Relaxed structures from a DFT study of F on S's site beside a vacancy of S across the layer in free-standing monolayer 2H-MoS2

They can include metastable forms and reference structures, such as a clean host or a free molecule. Learned potentials proposed many of the starting structures, and made any amorphous part.

A slab (FMo36S70, charge +2, net moment 1 μB), relaxed in r2SCAN+rVV10:
107
Lattice="19.0338 0 0 -9.5169 16.4837 0 0 0 19" pbc="T T F"
S 6.312 1.836 7.941
S 9.517 1.833 7.935
S 12.722 1.836 7.941
S 4.74 4.568 7.941
S 7.924 4.576 7.93
S 11.109 4.576 7.93
S 14.293 4.567 7.941
S -3.16 7.295 7.941
S 0 7.279 7.949
S 3.16 7.294 7.941
S 6.339 7.321 7.93
S 9.516 7.325 7.929
S 12.694 7.321 7.93
S -4.761 10.071 7.935
S -1.586 10.059 7.94
S 1.586 10.059 7.94
S 4.76 10.071 7.935
S 7.932 10.08 7.93
S 11.102 10.08 7.93
S -6.365 12.846 7.941
S -3.184 12.827 7.94
S 0 12.82 7.94
S 3.184 12.827 7.94
S 6.365 12.846 7.941
S 9.517 12.841 7.941
S -4.798 15.59 7.948
S -1.598 15.574 7.94
S 1.598 15.574 7.94
S 4.798 15.59 7.948
S 3.065 1.847 7.961
S 15.969 1.847 7.961
S -1.547 4.477 7.961
S 1.546 4.476 7.962
S -7.999 15.652 7.961
S 7.999 15.652 7.961
Mo 3.118 0.031 9.511
Mo 6.324 0.009 9.493
Mo 9.517 0.004 9.489
Mo 12.71 0.009 9.493
Mo 15.916 0.031 9.511
Mo 0 0.106 9.526
Mo -1.494 2.693 9.526
Mo 1.493 2.693 9.526
Mo 4.721 2.747 9.502
Mo 7.919 2.748 9.486
Mo 11.114 2.748 9.486
Mo 14.312 2.747 9.502
Mo 0 5.431 9.511
Mo -3.154 5.461 9.502
Mo 3.154 5.461 9.502
Mo 6.337 5.489 9.487
Mo 9.517 5.492 9.482
Mo 12.696 5.489 9.487
Mo -1.584 8.218 9.493
Mo 1.584 8.218 9.493
Mo 4.754 8.23 9.486
Mo 7.929 8.242 9.482
Mo 11.104 8.242 9.482
Mo 14.279 8.231 9.486
Mo -3.176 10.986 9.489
Mo 0 10.981 9.491
Mo 3.176 10.986 9.489
Mo 6.351 10.997 9.486
Mo 9.517 10.997 9.487
Mo 12.682 10.997 9.486
Mo -4.777 13.749 9.493
Mo -1.593 13.739 9.491
Mo 1.592 13.739 9.491
Mo 4.777 13.749 9.493
Mo -7.95 13.768 9.502
Mo 7.95 13.768 9.502
F -0.001 1.83 10.831
S 6.326 1.838 11.044
S 9.517 1.836 11.037
S 12.707 1.838 11.044
S 7.929 4.579 11.038
S 11.105 4.579 11.038
S 14.28 4.575 11.05
S -3.17 7.306 11.044
S 0 7.294 11.048
S 3.169 7.306 11.044
S 6.344 7.323 11.038
S 9.517 7.325 11.034
S 12.689 7.323 11.038
S -4.764 10.07 11.037
S -1.589 10.062 11.041
S 1.588 10.062 11.041
S 4.763 10.07 11.037
S 7.932 10.074 11.038
S 11.101 10.074 11.038
S -6.36 12.832 11.044
S -3.183 12.823 11.041
S 0 12.82 11.041
S 3.182 12.823 11.041
S 6.36 12.832 11.044
S 9.517 12.825 11.05
S -4.785 15.583 11.048
S -1.594 15.574 11.041
S 1.594 15.574 11.041
S 4.785 15.583 11.048
S 3.106 1.853 11.071
S 15.927 1.854 11.071
S -1.573 4.509 11.071
S 1.573 4.509 11.071
S 4.753 4.575 11.05
S -7.983 15.613 11.071
S 7.984 15.613 11.071

A slab (FMo36S70, charge +2, net moment 1 μB), relaxed in r2SCAN+rVV10:
107
Lattice="19.0338 0 0 -9.5169 16.4837 0 0 0 19" pbc="T T F"
S 6.313 1.836 7.939
S 9.518 1.833 7.935
S 12.721 1.836 7.942
S 4.741 4.568 7.938
S 7.925 4.576 7.93
S 11.11 4.576 7.932
S 14.293 4.568 7.941
S -3.161 7.295 7.94
S 0 7.28 7.946
S 3.161 7.295 7.939
S 6.34 7.321 7.93
S 9.517 7.325 7.93
S 12.694 7.321 7.931
S -4.761 10.071 7.934
S -1.586 10.059 7.938
S 1.586 10.06 7.938
S 4.761 10.072 7.935
S 7.932 10.08 7.931
S 11.102 10.079 7.931
S -6.365 12.845 7.939
S -3.184 12.827 7.938
S 0.001 12.82 7.939
S 3.184 12.827 7.939
S 6.365 12.846 7.941
S 9.517 12.841 7.94
S -4.797 15.59 7.945
S -1.597 15.574 7.938
S 1.599 15.574 7.94
S 4.798 15.59 7.948
S 3.066 1.847 7.957
S 15.968 1.847 7.96
S -1.548 4.477 7.959
S 1.547 4.477 7.957
S -7.999 15.652 7.958
S 7.998 15.652 7.96
Mo 3.119 0.031 9.507
Mo 6.324 0.009 9.491
Mo 9.517 0.004 9.489
Mo 12.71 0.009 9.494
Mo 15.916 0.031 9.51
Mo 0 0.106 9.523
Mo -1.494 2.694 9.524
Mo 1.494 2.693 9.522
Mo 4.721 2.747 9.499
Mo 7.92 2.749 9.485
Mo 11.114 2.749 9.487
Mo 14.313 2.747 9.502
Mo 0 5.431 9.508
Mo -3.154 5.461 9.501
Mo 3.154 5.461 9.499
Mo 6.337 5.49 9.486
Mo 9.517 5.493 9.483
Mo 12.697 5.49 9.488
Mo -1.584 8.218 9.491
Mo 1.584 8.218 9.491
Mo 4.755 8.231 9.485
Mo 7.93 8.242 9.483
Mo 11.104 8.242 9.483
Mo 14.279 8.231 9.486
Mo -3.176 10.986 9.487
Mo 0 10.981 9.489
Mo 3.176 10.986 9.488
Mo 6.352 10.997 9.486
Mo 9.517 10.997 9.487
Mo 12.682 10.997 9.486
Mo -4.777 13.749 9.491
Mo -1.592 13.74 9.489
Mo 1.593 13.74 9.49
Mo 4.777 13.749 9.493
Mo -7.95 13.768 9.5
Mo 7.95 13.768 9.501
F 0 1.832 10.827
S 6.326 1.838 11.042
S 9.516 1.836 11.038
S 12.708 1.838 11.045
S 4.753 4.575 11.047
S 7.928 4.579 11.038
S 11.105 4.579 11.04
S 14.281 4.576 11.05
S -3.169 7.306 11.043
S 0 7.294 11.045
S 3.169 7.305 11.042
S 6.344 7.323 11.038
S 9.517 7.326 11.035
S 12.69 7.324 11.039
S -4.763 10.07 11.037
S -1.588 10.062 11.039
S 1.588 10.062 11.039
S 4.763 10.07 11.037
S 7.932 10.075 11.039
S 11.102 10.075 11.039
S -6.36 12.833 11.042
S -3.183 12.824 11.039
S 0 12.82 11.04
S 3.183 12.823 11.041
S 6.36 12.832 11.044
S 9.517 12.826 11.049
S -4.785 15.583 11.045
S -1.595 15.574 11.04
S 1.594 15.574 11.041
S 4.786 15.583 11.048
S 3.106 1.854 11.067
S 15.929 1.854 11.07
S -1.572 4.509 11.069
S 1.573 4.509 11.068
S -7.983 15.614 11.068
S 7.985 15.614 11.07

A slab (FMo36S70, charge +1), relaxed in r2SCAN+rVV10:
107
Lattice="19.0338 0 0 -9.5169 16.4837 0 0 0 19" pbc="T T F"
S 6.314 1.836 7.937
S 9.518 1.834 7.933
S 12.722 1.836 7.94
S 4.742 4.568 7.937
S 7.926 4.576 7.929
S 11.109 4.576 7.93
S 14.292 4.568 7.94
S -3.162 7.294 7.939
S 0 7.28 7.947
S 3.162 7.295 7.937
S 6.341 7.321 7.928
S 9.517 7.325 7.927
S 12.694 7.32 7.93
S -4.761 10.07 7.933
S -1.586 10.058 7.936
S 1.587 10.059 7.936
S 4.762 10.071 7.932
S 7.933 10.078 7.929
S 11.102 10.078 7.93
S -6.366 12.844 7.938
S -3.184 12.826 7.936
S 0.001 12.82 7.936
S 3.185 12.826 7.937
S 6.366 12.844 7.939
S 9.517 12.839 7.94
S -4.797 15.589 7.947
S -1.597 15.574 7.936
S 1.599 15.574 7.937
S 4.798 15.59 7.95
S 3.067 1.847 7.959
S 15.967 1.847 7.962
S -1.548 4.478 7.961
S 1.548 4.478 7.959
S -7.998 15.65 7.96
S 7.998 15.65 7.962
Mo 3.12 0.03 9.51
Mo 6.326 0.009 9.491
Mo 9.517 0.003 9.488
Mo 12.709 0.009 9.494
Mo 15.915 0.03 9.513
Mo 0.001 0.106 9.528
Mo -1.493 2.693 9.528
Mo 1.494 2.692 9.526
Mo 4.722 2.748 9.501
Mo 7.92 2.748 9.486
Mo 11.114 2.748 9.488
Mo 14.312 2.748 9.505
Mo 0 5.432 9.511
Mo 3.156 5.461 9.501
Mo 6.338 5.49 9.487
Mo 9.517 5.493 9.484
Mo 12.696 5.49 9.489
Mo 15.879 5.461 9.503
Mo -1.585 8.219 9.492
Mo 1.585 8.219 9.491
Mo 4.755 8.23 9.486
Mo 7.93 8.241 9.483
Mo 11.104 8.241 9.484
Mo 14.28 8.23 9.487
Mo -3.176 10.986 9.487
Mo 0 10.981 9.488
Mo 3.177 10.986 9.487
Mo 6.352 10.997 9.487
Mo 9.517 10.995 9.489
Mo 12.683 10.997 9.487
Mo -4.776 13.747 9.492
Mo -1.592 13.739 9.488
Mo 1.593 13.739 9.489
Mo 4.777 13.748 9.494
Mo 7.951 13.766 9.504
Mo 11.084 13.766 9.503
F 0.001 1.831 10.834
S 6.328 1.837 11.045
S 9.517 1.835 11.04
S 12.706 1.838 11.048
S 7.929 4.578 11.041
S 11.104 4.578 11.043
S -3.17 7.308 11.047
S 0.001 7.296 11.048
S 3.17 7.307 11.045
S 6.344 7.323 11.041
S 9.517 7.325 11.039
S 12.69 7.324 11.042
S -4.762 10.07 11.04
S -1.588 10.063 11.042
S 1.588 10.063 11.041
S 4.763 10.069 11.04
S 7.932 10.073 11.042
S 11.103 10.074 11.042
S -6.358 12.831 11.047
S -3.181 12.822 11.041
S 0 12.819 11.041
S 3.181 12.822 11.043
S 6.359 12.83 11.048
S -4.782 15.581 11.048
S -1.593 15.573 11.042
S 1.593 15.573 11.043
S 3.108 1.853 11.07
S 15.927 1.854 11.073
S -1.573 4.51 11.072
S 1.574 4.51 11.07
S 4.755 4.575 11.05
S 14.279 4.576 11.054
S 9.518 12.824 11.053
S -7.981 15.612 11.071
S 4.783 15.581 11.051
S 7.984 15.611 11.072

A slab (FMo36S70, charge +1, net moment 2 μB), relaxed in r2SCAN+rVV10:
107
Lattice="19.0338 0 0 -9.5169 16.4837 0 0 0 19" pbc="T T F"
S 3.065 1.831 7.941
S 6.316 1.829 7.926
S 9.517 1.832 7.921
S 12.721 1.839 7.933
S -1.56 4.511 7.946
S 1.533 4.484 7.941
S 4.735 4.564 7.923
S 7.924 4.575 7.916
S 11.109 4.577 7.923
S 14.292 4.573 7.941
S -3.166 7.307 7.937
S -0.004 7.297 7.934
S 3.156 7.301 7.926
S 6.338 7.32 7.916
S 9.516 7.325 7.921
S 12.693 7.323 7.926
S -4.759 10.072 7.928
S -1.587 10.065 7.928
S 1.586 10.065 7.925
S 4.761 10.072 7.922
S 7.934 10.078 7.923
S 11.103 10.077 7.926
S -6.357 12.834 7.937
S -3.179 12.823 7.928
S 0.001 12.82 7.925
S 3.184 12.826 7.924
S 6.368 12.843 7.933
S 9.521 12.837 7.942
S -7.975 15.623 7.946
S -4.785 15.577 7.934
S -1.592 15.57 7.924
S 1.598 15.573 7.923
S 4.793 15.587 7.932
S 15.97 1.867 7.97
S 8.017 15.644 7.97
Mo 3.134 0.012 9.499
Mo 6.329 0.002 9.48
Mo 9.519 0.001 9.475
Mo 12.708 0.007 9.48
Mo 15.906 0.025 9.493
Mo 0.059 0.058 9.541
Mo 1.475 2.681 9.485
Mo 4.718 2.739 9.479
Mo 7.918 2.747 9.472
Mo 11.11 2.748 9.477
Mo 14.309 2.748 9.499
Mo -1.507 2.768 9.542
Mo -3.158 5.48 9.501
Mo -0.007 5.454 9.499
Mo 3.146 5.462 9.479
Mo 6.331 5.485 9.47
Mo 9.514 5.49 9.473
Mo 12.694 5.492 9.483
Mo -4.757 8.236 9.483
Mo -1.585 8.23 9.486
Mo 1.581 8.226 9.48
Mo 4.753 8.229 9.472
Mo 7.926 8.239 9.473
Mo 11.102 8.24 9.478
Mo -6.348 10.991 9.483
Mo -3.173 10.987 9.482
Mo 0.002 10.985 9.479
Mo 3.175 10.988 9.475
Mo 6.35 10.993 9.477
Mo 9.518 10.993 9.484
Mo -4.767 13.742 9.486
Mo -1.588 13.738 9.479
Mo 1.592 13.739 9.476
Mo 4.775 13.747 9.48
Mo -7.935 13.754 9.501
Mo 7.95 13.764 9.499
F -0.008 1.827 10.807
S 3.099 1.848 11.045
S 6.321 1.836 11.027
S 9.513 1.834 11.026
S 12.702 1.835 11.034
S 1.564 4.505 11.044
S 4.744 4.569 11.028
S 7.922 4.576 11.026
S 11.1 4.577 11.032
S 14.276 4.579 11.048
S -3.172 7.322 11.042
S 0.002 7.308 11.04
S 3.166 7.302 11.027
S 6.339 7.318 11.026
S 9.512 7.322 11.028
S 12.687 7.325 11.037
S -4.759 10.072 11.037
S -1.584 10.07 11.036
S 1.59 10.067 11.03
S 4.76 10.067 11.026
S 7.929 10.07 11.032
S 11.102 10.07 11.037
S -6.347 12.821 11.042
S -3.173 12.822 11.036
S 0.004 12.822 11.031
S 3.181 12.823 11.029
S 6.356 12.829 11.035
S 9.518 12.82 11.048
S -4.771 15.577 11.04
S -1.589 15.573 11.03
S 1.594 15.572 11.029
S 4.783 15.581 11.032
S 15.91 1.839 11.064
S -1.579 4.558 11.084
S -7.945 15.583 11.084
S 7.964 15.606 11.064

A slab (FMo36S70, net moment 1 μB), relaxed in r2SCAN+rVV10:
107
Lattice="19.0338 0 0 -9.5169 16.4837 0 0 0 19" pbc="T T F"
S 3.09 1.835 7.948
S 6.317 1.835 7.934
S 9.516 1.832 7.924
S 12.716 1.836 7.932
S 4.74 4.563 7.938
S 7.924 4.575 7.921
S 11.108 4.576 7.921
S 14.292 4.565 7.938
S -3.162 7.288 7.929
S -0.001 7.277 7.934
S 3.16 7.286 7.928
S 6.339 7.319 7.918
S 9.516 7.327 7.914
S 12.694 7.32 7.918
S -4.761 10.072 7.918
S -1.587 10.056 7.92
S 1.586 10.055 7.919
S 4.761 10.071 7.916
S 7.932 10.084 7.912
S 11.102 10.084 7.913
S -3.182 12.825 7.922
S -0.001 12.818 7.92
S 3.181 12.825 7.92
S -6.365 12.853 7.925
S 6.366 12.853 7.922
S 9.518 12.855 7.923
S -4.785 15.586 7.939
S -1.595 15.573 7.926
S 1.595 15.573 7.924
S 4.787 15.587 7.936
S -7.987 15.671 7.945
S 7.995 15.673 7.948
S 15.945 1.842 7.951
S -1.559 4.458 7.973
S 1.555 4.453 7.973
Mo 3.142 0.024 9.507
Mo 6.333 0.004 9.486
Mo 9.517 0 9.477
Mo 12.701 0.005 9.483
Mo 15.893 0.026 9.504
Mo 0.01 0.146 9.505
Mo 1.546 2.65 9.548
Mo 4.733 2.741 9.503
Mo 7.923 2.747 9.479
Mo 11.109 2.747 9.478
Mo 14.299 2.743 9.503
Mo -0.001 5.439 9.5
Mo 3.158 5.459 9.501
Mo 6.339 5.49 9.48
Mo 9.516 5.495 9.472
Mo 12.693 5.491 9.48
Mo 15.874 5.462 9.503
Mo -4.754 8.233 9.473
Mo -1.584 8.219 9.479
Mo 1.583 8.219 9.478
Mo 4.753 8.232 9.472
Mo 7.929 8.246 9.468
Mo 11.103 8.246 9.468
Mo -6.351 11.002 9.47
Mo -3.174 10.985 9.472
Mo 0 10.979 9.471
Mo 3.174 10.985 9.47
Mo 6.351 11.002 9.468
Mo 9.517 11.005 9.469
Mo -4.77 13.746 9.481
Mo -1.59 13.736 9.475
Mo 1.59 13.736 9.473
Mo 4.77 13.747 9.477
Mo -7.95 13.778 9.488
Mo 7.951 13.778 9.487
Mo 17.484 2.666 9.555
F -0.003 1.844 10.837
S 6.34 1.833 11.042
S 9.517 1.832 11.031
S 12.692 1.832 11.041
S 4.758 4.577 11.047
S 7.931 4.58 11.032
S 11.101 4.58 11.031
S 14.273 4.578 11.048
S -3.171 7.313 11.036
S 0 7.299 11.035
S 3.169 7.311 11.035
S 6.344 7.329 11.027
S 9.516 7.331 11.023
S 12.688 7.329 11.027
S -4.763 10.074 11.023
S -1.587 10.063 11.026
S 1.588 10.063 11.025
S 4.763 10.073 11.021
S 7.932 10.082 11.022
S 11.1 10.082 11.023
S -6.36 12.836 11.03
S -3.177 12.818 11.028
S 0.001 12.815 11.026
S 3.178 12.818 11.025
S 6.36 12.837 11.028
S 9.516 12.836 11.033
S -4.769 15.571 11.045
S -1.588 15.566 11.033
S 1.589 15.566 11.031
S 4.771 15.572 11.04
S 3.145 1.837 11.088
S 15.884 1.835 11.087
S -1.571 4.531 11.07
S 1.569 4.523 11.065
S -7.981 15.622 11.056
S 7.982 15.625 11.051

A slab (FMo36S70, charge +1), relaxed in HSE06:
107
Lattice="18.902 0 0 -9.451 16.3696 0 0 0 19" pbc="T T F"
S 6.271 1.824 7.945
S 9.452 1.821 7.941
S 12.633 1.824 7.948
S 4.709 4.537 7.944
S 7.871 4.545 7.936
S 11.032 4.545 7.937
S 14.193 4.537 7.947
S -3.14 7.245 7.946
S 3.14 7.245 7.945
S 6.296 7.271 7.935
S 9.451 7.275 7.934
S 12.606 7.27 7.937
S -4.728 10.001 7.94
S -1.576 9.989 7.944
S 1.576 9.989 7.944
S 4.728 10.002 7.94
S 7.877 10.009 7.936
S 11.025 10.009 7.936
S -3.162 12.738 7.944
S 0.001 12.731 7.944
S 3.163 12.738 7.945
S -6.321 12.755 7.946
S 6.321 12.756 7.947
S 9.451 12.75 7.946
S -1.586 15.467 7.944
S 1.588 15.467 7.946
S 3.046 1.835 7.97
S 15.856 1.835 7.972
S -1.538 4.447 7.971
S 1.537 4.447 7.97
S 0 7.229 7.957
S -7.943 15.542 7.971
S -4.764 15.482 7.956
S 4.765 15.483 7.959
S 7.942 15.542 7.972
Mo 3.099 0.03 9.513
Mo 6.282 0.009 9.492
Mo 9.451 0.004 9.488
Mo 12.621 0.009 9.495
Mo 15.804 0.03 9.516
Mo 0 0.103 9.532
Mo -1.485 2.676 9.533
Mo 1.486 2.675 9.531
Mo 4.691 2.73 9.501
Mo 7.865 2.729 9.485
Mo 11.037 2.73 9.487
Mo 14.212 2.73 9.504
Mo 0 5.395 9.514
Mo 3.134 5.424 9.501
Mo 15.767 5.424 9.503
Mo 6.294 5.452 9.486
Mo 9.451 5.455 9.482
Mo 12.607 5.452 9.488
Mo -1.574 8.163 9.492
Mo 1.574 8.163 9.492
Mo 4.722 8.174 9.485
Mo 7.875 8.185 9.482
Mo 11.027 8.185 9.482
Mo 14.18 8.174 9.486
Mo -3.154 10.91 9.487
Mo 0 10.905 9.488
Mo 3.154 10.91 9.487
Mo 6.307 10.921 9.486
Mo 9.451 10.92 9.487
Mo 12.594 10.921 9.486
Mo -1.581 13.644 9.488
Mo 1.582 13.644 9.489
Mo -4.743 13.652 9.492
Mo 4.743 13.652 9.494
Mo 7.896 13.67 9.503
Mo 11.007 13.67 9.502
F 0 1.818 10.829
S 6.286 1.825 11.037
S 9.451 1.823 11.031
S 12.616 1.826 11.04
S 4.723 4.545 11.042
S 7.874 4.547 11.032
S 11.027 4.547 11.033
S 14.179 4.546 11.045
S 0 7.249 11.042
S -3.149 7.259 11.039
S 3.149 7.258 11.037
S 6.3 7.273 11.032
S 9.451 7.275 11.03
S 12.601 7.274 11.033
S -4.73 10.001 11.031
S -1.577 9.994 11.034
S 1.577 9.994 11.034
S 4.73 10 11.031
S 7.877 10.004 11.033
S 11.025 10.004 11.033
S -6.314 12.741 11.038
S -3.159 12.734 11.034
S 0 12.731 11.033
S 3.159 12.733 11.035
S 6.315 12.74 11.039
S 9.451 12.734 11.044
S -4.747 15.472 11.042
S -1.582 15.465 11.034
S 1.581 15.465 11.035
S 4.748 15.472 11.044
S 3.091 1.843 11.064
S 15.812 1.843 11.066
S -1.566 4.483 11.065
S 1.566 4.482 11.064
S -7.926 15.499 11.065
S 7.927 15.499 11.066

A slab (FMo36S70, net moment 1 μB), relaxed in HSE06:
107
Lattice="18.902 0 0 -9.451 16.3696 0 0 0 19" pbc="T T F"
S 6.275 1.822 7.939
S 9.451 1.819 7.93
S 12.628 1.823 7.939
S 4.709 4.533 7.944
S 7.871 4.543 7.927
S 11.032 4.544 7.927
S 14.194 4.533 7.944
S -3.14 7.239 7.935
S 0 7.229 7.94
S 3.141 7.238 7.935
S 6.297 7.269 7.924
S 9.451 7.275 7.92
S 12.606 7.269 7.924
S -4.728 10.002 7.924
S -1.575 9.987 7.926
S 1.576 9.987 7.925
S 4.729 10.001 7.923
S 7.878 10.013 7.919
S 11.025 10.013 7.92
S -3.159 12.736 7.927
S 0 12.73 7.926
S 3.16 12.736 7.927
S -6.32 12.762 7.931
S 6.322 12.762 7.93
S 9.452 12.762 7.929
S -4.753 15.478 7.945
S -1.584 15.465 7.931
S 1.585 15.465 7.931
S 4.754 15.478 7.945
S 3.069 1.825 7.958
S 15.834 1.826 7.959
S -1.549 4.429 7.981
S 1.549 4.428 7.982
S -7.935 15.56 7.957
S 7.937 15.56 7.957
Mo 3.12 0.022 9.506
Mo 6.29 0.004 9.483
Mo 9.452 0 9.475
Mo 12.613 0.004 9.483
Mo 15.783 0.022 9.506
Mo 0.002 0.136 9.511
Mo 4.703 2.723 9.5
Mo 7.87 2.727 9.476
Mo 11.033 2.727 9.476
Mo 14.2 2.723 9.501
Mo 0 5.407 9.499
Mo 3.14 5.425 9.5
Mo 15.763 5.426 9.5
Mo 6.297 5.452 9.478
Mo 9.451 5.456 9.471
Mo 12.605 5.452 9.478
Mo -4.721 8.176 9.471
Mo -1.572 8.164 9.476
Mo 1.573 8.164 9.476
Mo 4.722 8.176 9.471
Mo 7.876 8.188 9.466
Mo 11.027 8.188 9.466
Mo -6.307 10.925 9.468
Mo -3.152 10.91 9.469
Mo 0.001 10.904 9.469
Mo 3.153 10.91 9.468
Mo 6.308 10.925 9.467
Mo 9.452 10.927 9.468
Mo -1.578 13.641 9.472
Mo 1.579 13.641 9.472
Mo -7.895 13.679 9.486
Mo -4.736 13.65 9.478
Mo 4.737 13.65 9.477
Mo 7.896 13.678 9.486
Mo 1.543 2.644 9.555
Mo 17.359 2.647 9.556
F 0 1.832 10.83
S 6.299 1.82 11.031
S 9.451 1.819 11.021
S 12.604 1.819 11.031
S 4.728 4.546 11.037
S 7.877 4.548 11.021
S 11.025 4.548 11.022
S 14.175 4.546 11.037
S -3.148 7.264 11.026
S 0.001 7.253 11.025
S 3.149 7.264 11.025
S 6.302 7.278 11.017
S 9.451 7.28 11.013
S 12.601 7.278 11.017
S -4.73 10.004 11.013
S -1.576 9.995 11.015
S 1.577 9.995 11.015
S 4.731 10.004 11.012
S 7.878 10.01 11.013
S 11.025 10.01 11.013
S -6.315 12.745 11.02
S -3.154 12.729 11.017
S 0.001 12.726 11.015
S 3.156 12.729 11.017
S 6.316 12.745 11.02
S 9.451 12.743 11.024
S -7.923 15.508 11.047
S -4.734 15.462 11.034
S -1.576 15.458 11.022
S 1.578 15.458 11.021
S 4.735 15.462 11.033
S 7.924 15.508 11.046
S 3.133 1.822 11.08
S 15.769 1.822 11.081
S -1.561 4.508 11.061
S 1.562 4.506 11.06

A slab (FMo36S70, charge -1, net moment 2 μB), relaxed in r2SCAN+rVV10:
107
Lattice="19.0338 0 0 -9.5169 16.4837 0 0 0 19" pbc="T T F"
S 6.311 1.834 7.933
S 9.518 1.832 7.925
S 12.724 1.834 7.935
S 4.733 4.563 7.942
S 7.923 4.575 7.925
S 11.112 4.575 7.926
S 14.301 4.563 7.944
S -3.158 7.294 7.934
S 0 7.294 7.938
S 3.159 7.294 7.933
S 6.338 7.319 7.925
S 9.517 7.325 7.923
S 12.696 7.319 7.926
S -4.76 10.071 7.925
S -1.586 10.062 7.923
S 1.587 10.063 7.923
S 4.761 10.072 7.924
S 7.933 10.082 7.925
S 11.101 10.081 7.926
S -6.365 12.847 7.934
S -3.18 12.824 7.923
S 0.001 12.82 7.921
S 3.181 12.825 7.924
S 6.365 12.848 7.934
S 9.517 12.849 7.943
S -4.785 15.582 7.938
S -1.594 15.572 7.923
S 1.595 15.572 7.924
S 4.786 15.583 7.94
S 3.068 1.844 7.96
S 15.966 1.844 7.963
S -1.546 4.48 7.962
S 1.546 4.48 7.96
S -7.995 15.65 7.961
S 7.995 15.651 7.963
Mo 3.146 0.015 9.505
Mo 6.334 0 9.483
Mo 9.517 -0.001 9.476
Mo 12.7 0 9.485
Mo 15.89 0.015 9.507
Mo 4.726 2.742 9.503
Mo 7.921 2.744 9.478
Mo 11.113 2.744 9.48
Mo 14.308 2.742 9.506
Mo -3.152 5.467 9.505
Mo 0 5.461 9.505
Mo 3.152 5.467 9.503
Mo 6.336 5.488 9.483
Mo 9.517 5.491 9.477
Mo 12.698 5.488 9.485
Mo -4.751 8.233 9.479
Mo -1.582 8.23 9.484
Mo 1.582 8.23 9.483
Mo 4.752 8.233 9.478
Mo 7.929 8.242 9.477
Mo 11.105 8.242 9.477
Mo -6.347 10.998 9.479
Mo -3.172 10.988 9.476
Mo 0 10.985 9.475
Mo 3.173 10.988 9.476
Mo 6.348 10.998 9.479
Mo 9.517 10.999 9.484
Mo -4.765 13.744 9.483
Mo -1.588 13.737 9.475
Mo 1.589 13.737 9.476
Mo 4.766 13.744 9.485
Mo -7.943 13.766 9.504
Mo 7.944 13.766 9.505
Mo 0.001 0.079 9.552
Mo -1.517 2.706 9.553
Mo 1.517 2.705 9.55
F 0 1.831 10.838
S 6.334 1.831 11.039
S 9.517 1.83 11.03
S 12.7 1.83 11.041
S 4.752 4.574 11.046
S 7.928 4.575 11.032
S 11.105 4.575 11.034
S 14.283 4.574 11.049
S -3.166 7.316 11.04
S 0.001 7.316 11.042
S 3.167 7.315 11.039
S 6.341 7.324 11.032
S 9.517 7.325 11.03
S 12.693 7.325 11.033
S -4.758 10.073 11.03
S -1.586 10.071 11.031
S 1.586 10.07 11.031
S 4.758 10.072 11.029
S 7.93 10.076 11.033
S 11.105 10.076 11.033
S -6.349 12.829 11.04
S -3.173 12.82 11.031
S 0 12.819 11.028
S 3.174 12.82 11.031
S 6.35 12.829 11.041
S 9.517 12.828 11.048
S -4.765 15.571 11.042
S -1.587 15.567 11.031
S 1.587 15.567 11.032
S 4.767 15.571 11.044
S 3.136 1.829 11.076
S 15.898 1.829 11.079
S -1.566 4.548 11.078
S 1.567 4.547 11.076
S -7.946 15.599 11.078
S 7.948 15.599 11.078

A slab (FMo36S70, charge -1), relaxed in r2SCAN+rVV10:
107
Lattice="19.0338 0 0 -9.5169 16.4837 0 0 0 19" pbc="T T F"
S 6.315 1.84 7.933
S 9.515 1.83 7.919
S 12.713 1.826 7.924
S 15.929 1.795 7.913
S 4.749 4.572 7.947
S 7.929 4.578 7.92
S 11.115 4.572 7.911
S 14.31 4.554 7.923
S -3.147 7.277 7.916
S 0.009 7.271 7.932
S 3.165 7.291 7.933
S 6.343 7.324 7.919
S 9.522 7.329 7.908
S 12.702 7.318 7.906
S -4.76 10.072 7.907
S -1.586 10.053 7.913
S 1.584 10.051 7.92
S 4.757 10.07 7.918
S 7.932 10.089 7.91
S 11.103 10.091 7.905
S -3.186 12.828 7.913
S -0.007 12.815 7.915
S 3.169 12.816 7.92
S 6.353 12.847 7.923
S -6.372 12.868 7.915
S 9.514 12.868 7.92
S -4.795 15.6 7.932
S -1.603 15.574 7.92
S 1.582 15.566 7.921
S 4.757 15.568 7.93
S 7.935 15.655 7.912
S 3.081 1.873 7.968
S -1.521 4.416 7.974
S 1.579 4.463 7.976
S -8.031 15.712 7.968
Mo 6.329 0.005 9.483
Mo 15.852 -0.002 9.503
Mo 3.152 0.054 9.504
Mo 18.89 0.162 9.495
Mo 17.493 2.543 9.508
Mo 7.928 2.748 9.476
Mo 11.113 2.743 9.47
Mo 14.306 2.73 9.487
Mo 4.743 2.754 9.512
Mo -3.141 5.445 9.486
Mo 0.032 5.441 9.502
Mo 3.171 5.472 9.513
Mo 6.351 5.497 9.483
Mo 9.527 5.495 9.466
Mo 12.706 5.484 9.465
Mo -4.744 8.228 9.459
Mo -1.578 8.214 9.47
Mo 1.584 8.22 9.481
Mo 4.757 8.237 9.475
Mo 11.112 8.248 9.457
Mo 7.936 8.251 9.465
Mo -6.349 11.01 9.458
Mo -3.175 10.986 9.46
Mo -0.004 10.977 9.468
Mo 3.168 10.982 9.472
Mo 6.347 11.001 9.468
Mo 9.517 11.012 9.462
Mo -1.596 13.735 9.468
Mo 1.579 13.73 9.472
Mo 4.753 13.737 9.479
Mo -7.956 13.793 9.482
Mo -4.774 13.755 9.47
Mo 7.934 13.777 9.484
Mo -0.007 16.481 9.473
Mo 3.169 16.478 9.48
Mo 1.561 2.712 9.594
F 0.034 1.856 10.845
S 6.348 1.834 11.043
S 9.52 1.831 11.025
S 12.697 1.831 11.03
S -1.556 4.47 11.029
S 7.945 4.582 11.028
S 11.116 4.579 11.02
S 14.292 4.567 11.028
S -3.161 7.296 11.021
S -0.001 7.297 11.037
S 3.176 7.323 11.042
S 6.355 7.337 11.028
S 9.528 7.334 11.014
S 12.7 7.325 11.011
S -4.763 10.072 11.009
S -1.593 10.059 11.017
S 1.58 10.063 11.026
S 4.762 10.076 11.023
S 7.938 10.087 11.018
S 11.106 10.087 11.01
S -6.365 12.848 11.02
S -3.185 12.819 11.017
S -0.011 12.812 11.022
S 3.164 12.812 11.028
S 6.351 12.831 11.027
S 9.517 12.846 11.024
S -4.777 15.576 11.039
S -1.595 15.564 11.028
S 1.575 15.562 11.029
S 4.74 15.557 11.048
S -8.011 15.654 11.023
S 3.172 1.837 11.095
S 15.885 1.82 11.079
S 1.589 4.562 11.089
S 4.775 4.587 11.057
S 7.94 15.605 11.07
